Relaxed surfaces of YNiAl4 (Cmcm)

Miller indices refer to the conventional cell with roughly a = 4.0 Å, b = 15.4 Å, c = 6.6 Å. A slab's termination, or an adsorbate's site, needn't be the most stable one. Unless it was free, the lattice is the bulk crystal's, which may come from another functional.

A (010) slab (32 Al, 8 Ni and 8 Y atoms), relaxed in RPBE:
48
Lattice="6.693 0 0 0 8.1868 0 0 0 30.8352" pbc="T T F"
Al 0.153 0 7.921
Al 3.194 0 7.921
Al 1.673 2.055 8.794
Al 1.673 6.132 8.794
Y 5.02 1.996 9.467
Y 5.02 6.191 9.467
Al 0.359 4.093 10.542
Al 2.988 4.093 10.542
Al 0.371 0 10.656
Al 2.975 0 10.656
Ni 1.673 2.075 11.199
Ni 1.673 6.112 11.199
Ni 5.02 0 11.943
Ni 5.02 4.093 11.86
Al 3.704 2.053 12.485
Al 6.336 2.053 12.485
Al 3.704 6.134 12.485
Al 6.336 6.134 12.485
Y 1.673 0 13.582
Y 1.673 4.093 13.57
Al 5.02 4.093 14.212
Al 5.02 0 14.259
Al 0 2.058 15.418
Al 3.347 2.058 15.418
Al 0 6.129 15.418
Al 3.347 6.129 15.418
Al 1.673 0 16.576
Al 1.673 4.093 16.623
Y 5.02 0 17.253
Y 5.02 4.093 17.265
Al 0.357 2.053 18.35
Al 2.989 2.053 18.35
Al 0.357 6.134 18.35
Al 2.989 6.134 18.35
Ni 1.673 0 18.893
Ni 1.673 4.093 18.976
Ni 5.02 2.075 19.637
Ni 5.02 6.112 19.637
Al 3.718 0 20.179
Al 6.322 0 20.179
Al 3.705 4.093 20.293
Al 6.334 4.093 20.293
Y 1.673 1.996 21.368
Y 1.673 6.191 21.368
Al 5.02 2.055 22.041
Al 5.02 6.132 22.041
Al 3.499 0 22.914
Al 6.54 0 22.914

A (010) slab with Cl added as an adsorbate (32 Al, 1 Cl, 8 Ni and 8 Y atoms), relaxed in RPBE with the first 26 atoms held:
49
Lattice="6.693 0 0 0 8.1868 0 0 0 30.8352" pbc="T T F"
Al 0.153 0 6.671
Al 3.194 0 6.671
Al 1.673 2.055 7.544
Al 1.673 6.132 7.544
Y 5.02 1.996 8.217
Y 5.02 6.191 8.217
Al 0.359 4.093 9.292
Al 2.988 4.093 9.292
Al 0.371 0 9.406
Al 2.975 0 9.406
Ni 1.673 2.075 9.949
Ni 1.673 6.112 9.949
Ni 5.02 4.093 10.61
Ni 5.02 0 10.693
Al 3.704 2.053 11.235
Al 6.336 2.053 11.235
Al 3.704 6.134 11.235
Al 6.336 6.134 11.235
Y 1.673 0 12.332
Y 1.673 4.093 12.32
Al 5.02 0 13.009
Al 5.02 4.093 12.962
Al 0 2.058 14.168
Al 3.347 2.058 14.168
Al 0 6.129 14.168
Al 3.347 6.129 14.168
Al 1.673 0 15.342
Al 1.673 4.093 15.365
Y 5.02 0 16.012
Y 5.02 4.093 15.989
Al 0.362 2.049 17.098
Al 2.984 2.049 17.098
Al 0.362 6.137 17.099
Al 2.984 6.137 17.098
Ni 1.673 0 17.672
Ni 1.673 4.093 17.712
Ni 5.019 2.067 18.358
Ni 5.02 6.119 18.359
Al 3.719 4.093 18.944
Al 6.321 4.093 18.946
Al 3.707 0 18.962
Al 6.333 0 18.963
Y 1.675 2.135 20.296
Y 1.674 6.052 20.297
Al 5.021 1.992 20.739
Al 5.022 6.195 20.739
Al 3.507 -0.001 21.695
Al 6.535 0.001 21.696
Cl 1.677 4.093 22.193

A (010) slab with Cl added as an adsorbate (32 Al, 1 Cl, 8 Ni and 8 Y atoms), relaxed in RPBE with the first 26 atoms held:
49
Lattice="6.693 0 0 0 8.1868 0 0 0 30.8352" pbc="T T F"
Al 0.153 0 6.671
Al 3.194 0 6.671
Al 1.673 2.055 7.544
Al 1.673 6.132 7.544
Y 5.02 1.996 8.217
Y 5.02 6.191 8.217
Al 0.359 4.093 9.292
Al 2.988 4.093 9.292
Al 0.371 0 9.406
Al 2.975 0 9.406
Ni 1.673 2.075 9.949
Ni 1.673 6.112 9.949
Ni 5.02 4.093 10.61
Ni 5.02 0 10.693
Al 3.704 2.053 11.235
Al 6.336 2.053 11.235
Al 3.704 6.134 11.235
Al 6.336 6.134 11.235
Y 1.673 0 12.332
Y 1.673 4.093 12.32
Al 5.02 0 13.009
Al 5.02 4.093 12.962
Al 0 2.058 14.168
Al 3.347 2.058 14.168
Al 0 6.129 14.168
Al 3.347 6.129 14.168
Al 1.666 0 15.351
Al 1.667 4.093 15.365
Y 5.015 0 15.988
Y 5.02 4.094 16.011
Al 0.356 2.053 17.096
Al 2.988 2.055 17.089
Al 0.356 6.134 17.096
Al 2.988 6.132 17.089
Ni 1.66 0 17.693
Ni 1.673 4.093 17.724
Ni 5.022 2.065 18.368
Ni 5.021 6.122 18.368
Al 3.733 0 18.907
Al 6.31 0 18.978
Al 3.711 4.093 19.036
Al 6.329 4.094 19.035
Y 1.678 2.006 20.099
Y 1.678 6.181 20.099
Al 5.04 2.052 20.766
Al 5.039 6.134 20.766
Al 3.509 0 21.625
Al 6.47 8.186 21.885
Cl 0.056 8.185 24.034
